Relaxed structures from a DFT study of interstitial H at the (103)[010] symmetric tilt grain boundary in C11b MoSi2

They can include metastable forms and reference structures, such as a clean host or a free molecule. Learned potentials proposed many of the starting structures, and made any amorphous part.

A periodic cell (1 H, 60 Mo and 120 Si atoms), relaxed in r2SCAN with the first 15 atoms held:
181
Lattice="8.0044 6.1925 0 -8.0044 6.1925 0 0 0 24.2458" pbc="T T T"
Si -2.401 2.335 0
Si 0.8 2.334 0
Mo -4.002 4.344 0
Mo -0.8 4.344 0
Mo 2.401 4.343 0
Mo 5.603 4.344 0
Si -5.603 6.363 0
Si -2.401 6.364 0
Si 0.8 6.364 0
Si 4.002 6.364 0
Si 7.204 6.364 0
Si -4.002 8.527 0
Si -0.8 8.527 0
Si 2.401 8.527 0
Mo 0.8 10.536 0
Mo -0.785 1.862 2.019
Si -2.394 3.917 2.017
Si 0.809 3.917 2.017
Si 4.011 3.917 2.018
Si -7.195 5.997 2.016
Si -3.993 5.998 2.016
Si -0.791 5.997 2.016
Si 2.411 5.998 2.016
Si 5.612 5.998 2.016
Mo -5.587 8.054 2.02
Mo -2.385 8.054 2.02
Mo 0.816 8.054 2.02
Mo 4.017 8.054 2.02
Si -0.792 10.109 2.018
Si 2.409 10.11 2.018
Si 0.81 1.437 4.024
Si -3.993 3.522 4.048
Si -0.79 3.522 4.048
Si 2.413 3.522 4.048
Mo -5.594 5.579 4.036
Mo -2.393 5.58 4.036
Mo 0.811 5.58 4.036
Mo 4.013 5.579 4.036
Mo 7.214 5.58 4.036
Si -3.993 7.63 4.025
Si -0.791 7.629 4.026
Si 2.41 7.63 4.025
Si 5.612 7.629 4.024
Si -2.391 9.715 4.049
Si 0.81 9.715 4.049
Si 5.614 5.149 6.039
Si -3.994 5.151 6.037
Si -0.791 5.15 6.035
Si 2.414 5.151 6.037
Si 0.81 11.342 6.039
Si -0.79 1.04 6.068
Mo -2.395 3.095 6.052
Mo 0.814 3.095 6.053
Si -5.592 7.233 6.069
Si -2.391 7.234 6.07
Si 0.811 7.234 6.069
Si 4.013 7.233 6.069
Mo -3.992 9.287 6.059
Mo -0.791 9.288 6.057
Mo 2.411 9.287 6.059
Si -0.791 2.664 8.047
Si 2.413 2.67 8.057
Si -5.598 4.756 8.084
Si -2.398 4.755 8.072
Si 0.819 4.756 8.072
Si 4.017 4.756 8.084
Mo -7.194 6.803 8.08
Mo -3.995 6.804 8.082
Mo -0.79 6.807 8.075
Mo 2.415 6.803 8.082
Mo 5.612 6.803 8.081
Si -2.391 8.861 8.063
Si 0.809 8.861 8.063
Si 4.01 8.862 8.057
Si -0.791 10.944 8.087
Mo -0.784 4.329 10.028
Si -2.412 2.263 10.078
Si 0.828 2.263 10.077
Mo -3.974 4.332 10.108
Mo 2.405 4.332 10.111
Si -5.593 6.383 10.099
Si -2.388 6.391 10.093
Si 0.805 6.392 10.093
Si 4.01 6.383 10.099
Si 7.213 6.383 10.097
Si -3.99 8.469 10.101
Si -0.791 8.471 10.099
Si 2.407 8.468 10.101
Mo -2.386 10.523 10.095
Mo 0.82 10.523 10.096
H -0.797 3.598 11.628
Mo -0.801 1.86 12.126
Si 4.008 3.862 12.129
Si -7.2 6.016 12.123
Si -4.007 6.027 12.132
Si -0.8 6.025 12.102
Si 2.406 6.026 12.134
Si 5.6 6.015 12.124
Mo -5.605 8.045 12.125
Mo -2.401 8.04 12.124
Mo 0.801 8.04 12.124
Mo 4.004 8.044 12.125
Si -0.801 10.054 12.125
Si 2.396 10.054 12.129
Si -2.527 3.897 12.174
Si 0.923 3.898 12.166
Mo -0.814 4.331 14.126
Mo 5.588 4.333 14.15
Si -0.809 8.468 14.147
Si -2.419 2.277 14.156
Si 0.802 2.279 14.155
Mo -4.032 4.332 14.178
Mo 2.402 4.332 14.181
Si -5.615 6.389 14.152
Si -2.411 6.392 14.154
Si 0.794 6.391 14.154
Si 3.996 6.389 14.153
Si 7.196 6.386 14.152
Si -4.005 8.469 14.154
Si 2.387 8.469 14.153
Mo 0.784 10.525 14.15
Mo 0.788 0.618 16.165
Si -0.809 2.674 16.187
Si 2.395 2.671 16.191
Si -5.623 4.758 16.17
Si -2.413 4.757 16.163
Si 0.794 4.757 16.164
Si 4.002 4.757 16.17
Mo -4.013 6.805 16.168
Mo -0.81 6.802 16.166
Mo 2.393 6.807 16.168
Mo 5.597 6.811 16.165
Si -2.41 8.862 16.185
Si 0.79 8.862 16.185
Si 3.989 8.863 16.191
Si -0.81 10.948 16.161
Si -0.81 1.044 18.177
Mo -2.41 3.097 18.189
Mo 0.79 3.097 18.19
Mo 3.996 3.097 18.192
Si -4.013 5.152 18.207
Si -0.81 5.152 18.206
Si 2.392 5.152 18.207
Si 5.595 5.153 18.208
Si -5.613 7.236 18.177
Si -2.411 7.235 18.176
Si 0.79 7.235 18.176
Si 3.992 7.236 18.177
Mo -0.81 9.289 18.188
Mo 2.389 9.29 18.192
Si 0.788 11.346 18.208
Si 0.791 1.439 20.221
Si -4.013 3.524 20.197
Si -0.81 3.524 20.197
Si 2.392 3.524 20.197
Mo -5.613 5.581 20.21
Mo -2.411 5.581 20.21
Mo 0.791 5.581 20.21
Mo 3.994 5.581 20.21
Mo 7.195 5.581 20.21
Si -4.011 7.631 20.221
Si -0.81 7.631 20.22
Si 2.392 7.631 20.221
Si 5.594 7.632 20.221
Si -2.411 9.716 20.197
Si 0.79 9.716 20.197
Mo -0.817 1.863 22.225
Mo 2.385 1.862 22.226
Si -2.409 3.918 22.228
Si 0.793 3.918 22.228
Si 3.994 3.918 22.228
Si -7.213 5.998 22.23
Si -4.011 5.998 22.229
Si -0.809 5.998 22.229
Si 2.392 5.998 22.229
Si 5.594 5.998 22.23
Mo -2.417 8.055 22.226
Mo 0.784 8.055 22.226
Mo 3.986 8.055 22.226
Si -0.808 10.111 22.228
Si 2.393 10.111 22.228

A periodic cell (1 H, 60 Mo and 120 Si atoms), relaxed in r2SCAN with the first 15 atoms held:
181
Lattice="8.0044 6.1925 0 -8.0044 6.1925 0 0 0 24.2458" pbc="T T T"
Si -2.401 2.335 0
Si 0.8 2.334 0
Mo -4.002 4.344 0
Mo -0.8 4.344 0
Mo 2.401 4.343 0
Mo 5.603 4.344 0
Si -5.603 6.363 0
Si -2.401 6.364 0
Si 0.8 6.364 0
Si 4.002 6.364 0
Si 7.204 6.364 0
Si -4.002 8.527 0
Si -0.8 8.527 0
Si 2.401 8.527 0
Mo 0.8 10.536 0
Mo -0.756 1.862 2.02
Si -2.378 3.917 2.018
Si 0.823 3.917 2.017
Si 4.025 3.917 2.017
Si -7.178 5.998 2.016
Si -3.977 5.998 2.016
Si -0.776 5.998 2.016
Si 2.426 5.998 2.015
Si 5.629 5.998 2.015
Mo -5.559 8.054 2.02
Mo -2.357 8.054 2.019
Mo 0.844 8.054 2.019
Mo 4.046 8.054 2.02
Si -0.777 10.11 2.017
Si 2.425 10.11 2.018
Si 0.829 1.438 4.024
Si -3.974 3.524 4.049
Si -0.772 3.524 4.049
Si 2.43 3.523 4.048
Mo -5.575 5.581 4.036
Mo -2.374 5.581 4.035
Mo 0.827 5.581 4.034
Mo 4.03 5.58 4.034
Si -3.975 7.63 4.024
Si -0.775 7.631 4.024
Si 2.428 7.631 4.023
Si 5.631 7.631 4.023
Si -2.373 9.715 4.048
Si 0.829 9.716 4.049
Mo -0.772 11.773 4.034
Si -3.973 5.152 6.041
Si -0.773 5.152 6.039
Si 2.428 5.152 6.034
Si 5.635 5.152 6.034
Si 0.831 11.344 6.039
Si -0.766 1.045 6.063
Mo -2.373 3.098 6.056
Mo 0.828 3.097 6.055
Si -5.572 7.235 6.07
Si -2.373 7.235 6.07
Si 0.826 7.237 6.063
Si 4.032 7.238 6.061
Mo -3.974 9.288 6.055
Mo -0.772 9.289 6.055
Mo 2.429 9.29 6.056
Si -0.77 2.671 8.058
Si 2.429 2.669 8.061
Si 4.031 4.742 8.067
Si -5.573 4.755 8.088
Si -2.375 4.755 8.088
Si 0.827 4.753 8.08
Mo -7.173 6.806 8.079
Mo -3.973 6.804 8.084
Mo -0.773 6.805 8.079
Mo 2.426 6.807 8.066
Mo 5.638 6.807 8.065
Si -2.371 8.861 8.061
Si 0.829 8.864 8.058
Si 4.031 8.867 8.056
Si -0.769 10.946 8.08
Si 4.036 6.391 9.992
Si -2.368 2.276 10.093
Si 0.83 2.279 10.096
Mo -3.954 4.322 10.104
Mo -0.755 4.329 10.093
Mo 2.446 4.342 10.09
Si -5.575 6.389 10.101
Si -2.377 6.389 10.101
Si 0.821 6.392 10.082
Si 7.239 6.392 10.082
Si -3.976 8.477 10.1
Si -0.777 8.47 10.096
Si 2.422 8.467 10.095
Mo -2.348 10.534 10.088
Mo 0.851 10.521 10.093
H 3.982 6.341 11.941
Mo -0.803 1.842 12.123
Si 0.784 3.844 12.125
Si -2.385 3.862 12.123
Si 4.003 3.875 12.123
Si -7.2 6.013 12.123
Si -4.002 6.022 12.124
Si -0.804 6.013 12.123
Si 2.27 5.952 12.14
Si 5.726 5.957 12.135
Mo -5.604 8.048 12.124
Mo -2.4 8.048 12.123
Mo 0.803 8.034 12.124
Mo 4.003 8.035 12.124
Si -0.785 10.038 12.121
Si 2.387 10.053 12.124
Mo -4.05 4.324 14.145
Si -5.628 6.389 14.146
Si -2.428 6.389 14.146
Si -4.027 8.477 14.146
Si -2.421 2.276 14.153
Si 0.778 2.278 14.151
Mo -0.85 4.33 14.154
Mo 2.347 4.341 14.161
Mo 5.56 4.342 14.157
Si 0.761 6.395 14.173
Si 3.973 6.395 14.216
Si 7.188 6.396 14.171
Si -0.83 8.472 14.15
Si 2.369 8.469 14.154
Mo 0.756 10.522 14.153
Mo 0.774 0.613 16.169
Si -0.829 2.671 16.189
Si 2.372 2.669 16.187
Si 3.974 4.749 16.174
Si -5.629 4.755 16.159
Si -2.431 4.755 16.159
Si 0.77 4.753 16.168
Mo -4.031 6.805 16.163
Mo -0.832 6.806 16.169
Mo 2.369 6.807 16.178
Mo 5.578 6.807 16.177
Si -2.43 8.863 16.186
Si 0.771 8.864 16.189
Si 3.974 8.865 16.188
Si -0.826 10.946 16.167
Si -0.827 1.044 18.181
Mo -2.429 3.098 18.19
Mo 0.773 3.097 18.191
Mo 3.975 3.097 18.191
Si -4.031 5.152 18.206
Si -0.831 5.152 18.207
Si 2.371 5.153 18.211
Si 5.576 5.153 18.211
Si -5.631 7.235 18.177
Si -2.432 7.236 18.177
Si 0.768 7.237 18.182
Si 3.973 7.237 18.183
Mo -0.828 9.29 18.191
Mo 2.374 9.29 18.19
Si 0.773 11.345 18.207
Si 0.774 1.439 20.222
Si -4.03 3.524 20.197
Si -0.829 3.524 20.197
Si 2.373 3.523 20.198
Mo -5.63 5.581 20.21
Mo -2.429 5.581 20.21
Mo 0.772 5.581 20.212
Mo 3.975 5.581 20.212
Mo 7.177 5.581 20.212
Si -4.029 7.631 20.222
Si -0.828 7.631 20.222
Si 2.374 7.632 20.222
Si 5.577 7.631 20.222
Si -2.429 9.716 20.198
Si 0.772 9.716 20.197
Mo -0.845 1.862 22.226
Mo 2.357 1.862 22.227
Si -2.425 3.918 22.228
Si 0.777 3.918 22.229
Si 3.979 3.918 22.229
Si -7.228 5.998 22.23
Si -4.027 5.998 22.23
Si -0.826 5.998 22.23
Si 2.376 5.998 22.23
Si 5.579 5.998 22.23
Mo -2.446 8.055 22.226
Mo 0.756 8.055 22.226
Mo 3.957 8.054 22.226
Si -0.823 10.11 22.228
Si 2.378 10.11 22.228

A periodic cell (60 Mo and 120 Si atoms), relaxed in r2SCAN with the first 15 atoms held:
180
Lattice="8.0044 6.1925 0 -8.0044 6.1925 0 0 0 24.2458" pbc="T T T"
Si -2.401 2.335 0
Si 0.8 2.334 0
Mo -4.002 4.344 0
Mo -0.8 4.344 0
Mo 2.401 4.343 0
Mo 5.603 4.344 0
Si -5.603 6.363 0
Si -2.401 6.364 0
Si 0.8 6.364 0
Si 4.002 6.364 0
Si 7.204 6.364 0
Si -4.002 8.527 0
Si -0.8 8.527 0
Si 2.401 8.527 0
Mo 0.8 10.536 0
Mo -0.756 1.862 2.022
Si -2.378 3.917 2.02
Si 0.824 3.917 2.02
Si 4.026 3.917 2.02
Si -7.179 5.998 2.019
Si -3.977 5.998 2.019
Si -0.775 5.997 2.019
Si 2.427 5.997 2.019
Si 5.628 5.998 2.019
Mo -5.558 8.054 2.022
Mo -2.356 8.054 2.021
Mo 0.845 8.054 2.022
Mo 4.047 8.054 2.022
Si -0.777 10.11 2.02
Si 2.425 10.11 2.02
Si 0.827 1.438 4.03
Mo -5.576 5.581 4.039
Mo -2.374 5.581 4.039
Mo 0.828 5.581 4.039
Mo 4.03 5.581 4.039
Si -3.975 7.631 4.03
Si -0.773 7.631 4.03
Si 2.428 7.631 4.03
Si 5.63 7.631 4.03
Mo -0.773 11.773 4.039
Si -3.974 3.524 4.054
Si -0.772 3.524 4.054
Si 2.43 3.524 4.054
Si -2.373 9.716 4.054
Si 0.829 9.716 4.054
Si -3.973 5.152 6.047
Si -0.772 5.152 6.047
Si 2.43 5.152 6.047
Si 5.632 5.152 6.047
Si 0.829 11.345 6.047
Si -0.771 1.043 6.076
Mo -2.374 3.098 6.061
Mo 0.828 3.098 6.061
Si -5.574 7.236 6.076
Si -2.372 7.236 6.076
Si 0.83 7.236 6.076
Si 4.032 7.236 6.076
Mo -3.975 9.29 6.061
Mo -0.772 9.29 6.061
Mo 2.429 9.29 6.061
Si -0.772 2.672 8.068
Si 2.43 2.672 8.068
Si -5.575 4.757 8.093
Si -2.373 4.757 8.093
Si 0.829 4.757 8.093
Si 4.03 4.757 8.093
Mo -7.175 6.807 8.084
Mo -3.974 6.807 8.084
Mo -0.772 6.807 8.084
Mo 2.43 6.807 8.084
Mo 5.632 6.807 8.084
Si -2.372 8.865 8.068
Si 0.829 8.865 8.068
Si 4.031 8.864 8.068
Si -0.772 10.95 8.093
Si -2.376 2.278 10.103
Si 0.826 2.278 10.103
Mo -3.954 4.334 10.101
Mo -0.752 4.334 10.101
Mo 2.45 4.334 10.102
Si -5.577 6.391 10.104
Si -2.375 6.391 10.104
Si 0.826 6.391 10.104
Si 4.028 6.391 10.104
Si 7.23 6.391 10.104
Si -3.977 8.471 10.103
Si -0.775 8.471 10.103
Si 2.427 8.471 10.103
Mo -2.353 10.526 10.101
Mo 0.848 10.526 10.101
Mo -0.8 1.853 12.123
Si -2.401 3.862 12.123
Si 0.801 3.862 12.123
Si 4.003 3.862 12.123
Si -7.203 6.023 12.123
Si -4.001 6.023 12.123
Si -0.799 6.023 12.123
Si 2.402 6.023 12.123
Si 5.604 6.023 12.123
Mo -5.602 8.045 12.123
Mo -2.401 8.045 12.123
Mo 0.801 8.045 12.123
Mo 4.003 8.045 12.123
Si -0.8 10.055 12.123
Si 2.402 10.055 12.123
Si -2.425 2.279 14.143
Si 0.777 2.279 14.143
Mo -4.048 4.334 14.145
Mo -0.847 4.334 14.145
Mo 2.355 4.334 14.146
Mo 5.557 4.334 14.145
Si -5.628 6.391 14.143
Si -2.426 6.391 14.142
Si 0.776 6.391 14.142
Si 3.977 6.391 14.143
Si 7.179 6.391 14.142
Si -4.026 8.471 14.143
Si -0.824 8.471 14.143
Si 2.377 8.471 14.143
Mo 0.754 10.527 14.145
Mo 0.773 0.615 16.162
Si -0.828 2.672 16.177
Si 2.373 2.672 16.177
Si -5.63 4.757 16.153
Si -2.428 4.757 16.153
Si 0.773 4.757 16.153
Si 3.975 4.757 16.153
Mo -4.03 6.808 16.162
Mo -0.828 6.808 16.162
Mo 2.374 6.808 16.162
Mo 5.575 6.808 16.162
Si -2.429 8.865 16.177
Si 0.772 8.865 16.177
Si 3.974 8.865 16.177
Si -0.828 10.95 16.153
Si -0.829 1.043 18.17
Mo -2.428 3.098 18.184
Mo 0.773 3.098 18.185
Mo 3.975 3.098 18.185
Si -4.031 5.153 18.199
Si -0.829 5.153 18.199
Si 2.373 5.153 18.199
Si 5.575 5.153 18.199
Si -5.632 7.236 18.17
Si -2.43 7.236 18.17
Si 0.772 7.236 18.17
Si 3.974 7.236 18.17
Mo -0.828 9.29 18.184
Mo 2.374 9.29 18.184
Si 0.772 11.345 18.199
Si 0.774 1.439 20.216
Si -4.03 3.524 20.192
Si -0.828 3.524 20.192
Si 2.373 3.524 20.192
Mo -5.63 5.581 20.207
Mo -2.428 5.581 20.207
Mo 0.773 5.581 20.207
Mo 3.975 5.581 20.207
Mo 7.177 5.581 20.207
Si -4.029 7.631 20.216
Si -0.827 7.631 20.216
Si 2.374 7.631 20.216
Si 5.576 7.631 20.216
Si -2.429 9.716 20.192
Si 0.772 9.716 20.192
Mo -0.846 1.862 22.224
Mo 2.356 1.862 22.224
Si -2.425 3.918 22.226
Si 0.777 3.918 22.226
Si 3.979 3.918 22.226
Si -7.229 5.998 22.226
Si -4.027 5.998 22.227
Si -0.825 5.998 22.226
Si 2.376 5.998 22.227
Si 5.578 5.998 22.227
Mo -2.447 8.055 22.224
Mo 0.755 8.055 22.224
Mo 3.957 8.054 22.224
Si -0.824 10.11 22.226
Si 2.378 10.11 22.226

A slab (1 H, 60 Mo and 120 Si atoms), relaxed in r2SCAN with the first 15 atoms held:
181
Lattice="8.0044 6.1925 0 -8.0044 6.1925 0 0 0 35.27" pbc="T T F"
Si -2.403 2.334 18.648
Si 0.799 2.334 18.648
Mo -4.004 4.343 18.646
Mo -0.802 4.343 18.646
Mo 2.4 4.343 18.646
Mo 5.601 4.343 18.646
Si -5.604 6.364 18.648
Si -2.403 6.364 18.648
Si 0.799 6.364 18.648
Si 4 6.364 18.648
Si 7.202 6.364 18.648
Si -4.004 8.526 18.648
Si -0.802 8.526 18.648
Si 2.4 8.526 18.648
Mo 0.799 10.535 18.646
H 4.008 4.64 5.282
Si 4.007 3.753 6.509
Si -2.403 3.864 6.501
Si 0.808 3.885 6.481
Si -0.803 10.077 6.479
Si 2.408 10.054 6.5
Mo -0.775 1.862 6.623
Si -7.255 6.042 6.56
Si -0.754 6.044 6.561
Si -4.002 6.058 6.581
Si 2.348 6.143 6.609
Si 5.658 6.144 6.611
Mo -5.624 7.998 6.627
Mo -2.375 8 6.627
Mo 4.005 8.031 6.627
Mo 0.782 8.053 6.623
Si -2.399 2.276 8.52
Si 0.811 2.28 8.526
Mo -4.001 4.35 8.539
Mo -0.788 4.357 8.531
Mo 2.415 4.36 8.488
Mo 5.592 4.36 8.489
Si -5.607 6.395 8.538
Si -2.395 6.395 8.538
Si 4.003 6.414 8.531
Si -4 8.427 8.53
Si -0.807 8.473 8.525
Si 2.403 8.468 8.52
Mo 0.789 10.55 8.532
Si 0.787 6.428 8.557
Si 7.221 6.429 8.558
Si -5.602 4.767 10.545
Si -2.399 4.767 10.546
Si 0.804 4.768 10.536
Si 4.004 4.768 10.527
Si -0.8 10.96 10.537
Mo 0.802 0.633 10.586
Si -0.798 2.691 10.568
Si 2.406 2.688 10.565
Mo -4.001 6.822 10.587
Mo -0.8 6.825 10.586
Mo 2.4 6.82 10.579
Mo 5.606 6.82 10.579
Si -2.403 8.88 10.565
Si 0.8 8.883 10.568
Si 4.003 8.879 10.567
Si -0.8 1.046 12.571
Mo -2.399 3.102 12.588
Mo 0.804 3.105 12.584
Mo 4.003 3.105 12.584
Si -4.001 5.158 12.596
Si -0.799 5.16 12.595
Si 2.404 5.161 12.592
Si 5.602 5.16 12.592
Si -5.601 7.24 12.573
Si -2.401 7.24 12.573
Si 0.803 7.239 12.571
Si 4.003 7.24 12.57
Mo -0.802 9.297 12.584
Mo 2.401 9.295 12.588
Si 0.801 11.352 12.595
Si 0.801 1.442 14.617
Si -4.001 3.527 14.591
Si -0.799 3.527 14.59
Si 2.402 3.528 14.589
Mo -5.603 5.584 14.612
Mo -2.4 5.584 14.612
Mo 0.801 5.584 14.611
Mo 4.003 5.583 14.611
Mo 7.204 5.584 14.611
Si -4.002 7.635 14.617
Si -0.8 7.635 14.617
Si 2.402 7.634 14.617
Si 5.604 7.634 14.617
Si -2.401 9.72 14.589
Si 0.801 9.72 14.59
Mo -0.798 1.863 16.628
Mo 2.403 1.863 16.628
Si -2.401 3.919 16.627
Si 0.801 3.919 16.627
Si 4.003 3.919 16.627
Si -7.204 5.997 16.628
Si -4.002 5.997 16.628
Si -0.8 5.997 16.628
Si 2.402 5.997 16.628
Si 5.604 5.997 16.628
Mo -2.4 8.056 16.628
Mo 0.802 8.055 16.628
Mo 4.004 8.055 16.629
Si -0.8 10.111 16.627
Si 2.401 10.111 16.627
Mo -0.806 1.863 20.661
Mo 2.396 1.863 20.661
Si -2.405 3.92 20.669
Si 0.797 3.92 20.669
Si 3.999 3.92 20.669
Si -7.207 5.998 20.669
Si -4.006 5.998 20.669
Si -0.804 5.998 20.669
Si 2.398 5.997 20.669
Si 5.6 5.998 20.669
Mo -2.406 8.055 20.661
Mo 0.795 8.055 20.661
Mo 3.997 8.055 20.662
Si -0.804 10.112 20.669
Si 2.398 10.112 20.669
Si 0.797 1.443 22.682
Si -4.006 3.525 22.705
Si -0.804 3.525 22.705
Si 2.398 3.525 22.705
Mo -5.607 5.585 22.684
Mo -2.405 5.585 22.684
Mo 0.797 5.585 22.684
Mo 3.999 5.585 22.684
Mo 7.2 5.585 22.684
Si -4.006 7.635 22.683
Si -0.804 7.635 22.683
Si 2.398 7.635 22.683
Si 5.599 7.635 22.683
Si -2.405 9.718 22.705
Si 0.797 9.718 22.705
Si -0.804 1.055 24.732
Mo -2.405 3.11 24.691
Mo 0.797 3.111 24.691
Mo 3.999 3.11 24.691
Si -4.006 5.169 24.706
Si -0.804 5.169 24.706
Si 2.398 5.169 24.706
Si 5.6 5.169 24.706
Si -5.607 7.248 24.732
Si -2.405 7.248 24.732
Si 0.797 7.248 24.732
Si 3.999 7.248 24.732
Mo -0.804 9.303 24.691
Mo 2.398 9.303 24.691
Si 0.797 11.361 24.706
Mo 0.796 0.643 26.742
Si -0.803 2.7 26.733
Si 2.398 2.7 26.733
Mo -4.007 6.835 26.742
Mo -0.805 6.835 26.742
Mo 2.397 6.835 26.742
Mo 5.599 6.835 26.742
Si -2.404 8.893 26.733
Si 0.798 8.893 26.733
Si 3.999 8.893 26.733
Si -5.605 4.75 26.759
Si -2.403 4.75 26.759
Si 0.798 4.75 26.759
Si 4 4.75 26.759
Si -0.803 10.943 26.759
Si -2.405 2.355 28.694
Si 0.797 2.355 28.695
Mo -4.002 4.315 28.66
Mo -0.8 4.315 28.66
Mo 2.402 4.315 28.66
Si -4.005 8.548 28.694
Si -0.804 8.548 28.694
Si 2.398 8.547 28.694
Mo -2.401 10.508 28.66
Mo 0.801 10.507 28.66
Si -5.606 6.347 28.776
Si -2.404 6.347 28.776
Si 0.798 6.347 28.776
Si 3.999 6.347 28.776
Si 7.202 6.347 28.776

A slab (1 H, 60 Mo and 120 Si atoms), relaxed in r2SCAN with the first 15 atoms held:
181
Lattice="8.0044 6.1925 0 -8.0044 6.1925 0 0 0 35.27" pbc="T T F"
Si -2.403 2.334 18.648
Si 0.799 2.334 18.648
Mo -4.004 4.343 18.646
Mo -0.802 4.343 18.646
Mo 2.4 4.343 18.646
Mo 5.601 4.343 18.646
Si -5.604 6.364 18.648
Si -2.403 6.364 18.648
Si 0.799 6.364 18.648
Si 4 6.364 18.648
Si 7.202 6.364 18.648
Si -4.004 8.526 18.648
Si -0.802 8.526 18.648
Si 2.4 8.526 18.648
Mo 0.799 10.535 18.646
H -5.525 6.332 5.756
Si 0.817 3.846 6.493
Si -2.416 3.864 6.477
Si 3.996 3.851 6.495
Si 2.4 9.95 6.476
Si -0.785 10.061 6.479
Mo -0.801 1.848 6.616
Si 2.396 6.048 6.568
Si -7.32 6.075 6.604
Si -3.881 6.075 6.599
Si -0.824 6.064 6.581
Si 5.621 6.063 6.579
Mo -5.594 7.971 6.605
Mo -2.397 8.044 6.619
Mo 0.789 8.002 6.612
Mo 4.014 8.002 6.61
Si -2.405 2.275 8.513
Si 0.808 2.272 8.515
Mo -4.003 4.361 8.511
Mo -0.807 4.358 8.526
Mo 2.402 4.351 8.529
Mo 5.608 4.357 8.53
Si -5.601 6.41 8.542
Si 0.801 6.405 8.538
Si 4.002 6.405 8.538
Si -4.007 8.466 8.519
Si -0.794 8.468 8.516
Si 2.402 8.453 8.511
Mo 0.801 10.554 8.515
Si -2.382 6.434 8.576
Si 7.187 6.432 8.572
Si -5.602 4.765 10.535
Si -2.404 4.762 10.538
Si 0.801 4.766 10.54
Si 4.003 4.767 10.541
Si -0.796 10.955 10.54
Mo 0.801 0.63 10.582
Si -0.8 2.691 10.564
Si 2.402 2.687 10.562
Mo -4.002 6.822 10.583
Mo -0.798 6.824 10.586
Mo 2.402 6.823 10.58
Mo 5.602 6.825 10.585
Si -2.4 8.884 10.566
Si 0.803 8.881 10.561
Si 4.001 8.881 10.56
Si -0.8 1.048 12.57
Mo -2.401 3.105 12.586
Mo 0.801 3.104 12.587
Mo 4.003 3.104 12.587
Si -4.002 5.16 12.593
Si -0.8 5.16 12.593
Si 2.402 5.16 12.593
Si 5.604 5.16 12.594
Si -5.602 7.24 12.571
Si -2.4 7.24 12.571
Si 0.804 7.241 12.571
Si 4.001 7.241 12.571
Mo -0.799 9.298 12.587
Mo 2.402 9.297 12.586
Si 0.802 11.353 12.593
Si 0.801 1.442 14.616
Si -4.002 3.527 14.589
Si -0.8 3.527 14.589
Si 2.402 3.527 14.59
Mo -5.603 5.584 14.612
Mo -2.401 5.584 14.612
Mo 0.801 5.584 14.612
Mo 4.003 5.584 14.612
Mo 7.205 5.584 14.612
Si -4.002 7.635 14.616
Si -0.8 7.635 14.616
Si 2.402 7.635 14.616
Si 5.604 7.635 14.616
Si -2.4 9.72 14.589
Si 0.802 9.72 14.589
Mo -0.798 1.863 16.628
Mo 2.403 1.863 16.629
Si -2.401 3.919 16.626
Si 0.801 3.919 16.626
Si 4.003 3.919 16.626
Si -7.203 5.997 16.628
Si -4.002 5.997 16.628
Si -0.8 5.997 16.628
Si 2.402 5.997 16.628
Si 5.604 5.997 16.628
Mo -2.399 8.056 16.629
Mo 0.802 8.055 16.629
Mo 4.004 8.055 16.629
Si -0.8 10.111 16.626
Si 2.402 10.111 16.626
Mo -0.806 1.863 20.661
Mo 2.396 1.863 20.662
Si -2.405 3.92 20.669
Si 0.797 3.92 20.669
Si 3.998 3.92 20.669
Si -7.208 5.998 20.669
Si -4.006 5.998 20.669
Si -0.804 5.998 20.669
Si 2.398 5.998 20.669
Si 5.599 5.998 20.669
Mo -2.407 8.055 20.661
Mo 0.795 8.055 20.662
Mo 3.996 8.055 20.662
Si -0.804 10.112 20.669
Si 2.397 10.112 20.669
Si 0.796 1.443 22.682
Si -4.006 3.525 22.705
Si -0.804 3.525 22.705
Si 2.397 3.525 22.705
Mo -5.607 5.585 22.684
Mo -2.405 5.585 22.684
Mo 0.796 5.585 22.684
Mo 3.998 5.585 22.684
Mo 7.2 5.585 22.684
Si -4.006 7.635 22.682
Si -0.804 7.635 22.682
Si 2.397 7.635 22.682
Si 5.599 7.635 22.682
Si -2.405 9.718 22.705
Si 0.797 9.718 22.705
Si -0.804 1.055 24.732
Mo -2.405 3.111 24.691
Mo 0.796 3.111 24.691
Mo 3.998 3.111 24.691
Si -4.006 5.169 24.706
Si -0.804 5.169 24.706
Si 2.397 5.169 24.706
Si 5.599 5.169 24.706
Si -5.607 7.248 24.732
Si -2.405 7.248 24.732
Si 0.797 7.248 24.732
Si 3.998 7.248 24.732
Mo -0.805 9.303 24.691
Mo 2.397 9.303 24.691
Si 0.796 11.361 24.706
Mo 0.796 0.643 26.742
Si -0.804 2.7 26.733
Si 2.398 2.7 26.733
Mo -4.007 6.835 26.742
Mo -0.805 6.835 26.742
Mo 2.397 6.835 26.742
Mo 5.598 6.835 26.742
Si -2.405 8.893 26.733
Si 0.797 8.893 26.733
Si 3.999 8.893 26.733
Si -5.606 4.751 26.759
Si -2.404 4.751 26.759
Si 0.798 4.751 26.759
Si 4 4.751 26.759
Si -0.803 10.943 26.759
Si -2.405 2.355 28.694
Si 0.797 2.355 28.694
Mo -4.002 4.315 28.66
Mo -0.8 4.315 28.66
Mo 2.401 4.315 28.66
Si -4.006 8.548 28.694
Si -0.804 8.548 28.694
Si 2.398 8.548 28.694
Mo -2.401 10.507 28.66
Mo 0.801 10.508 28.66
Si -5.606 6.347 28.776
Si -2.404 6.347 28.776
Si 0.798 6.347 28.776
Si 3.999 6.347 28.776
Si 7.201 6.347 28.776
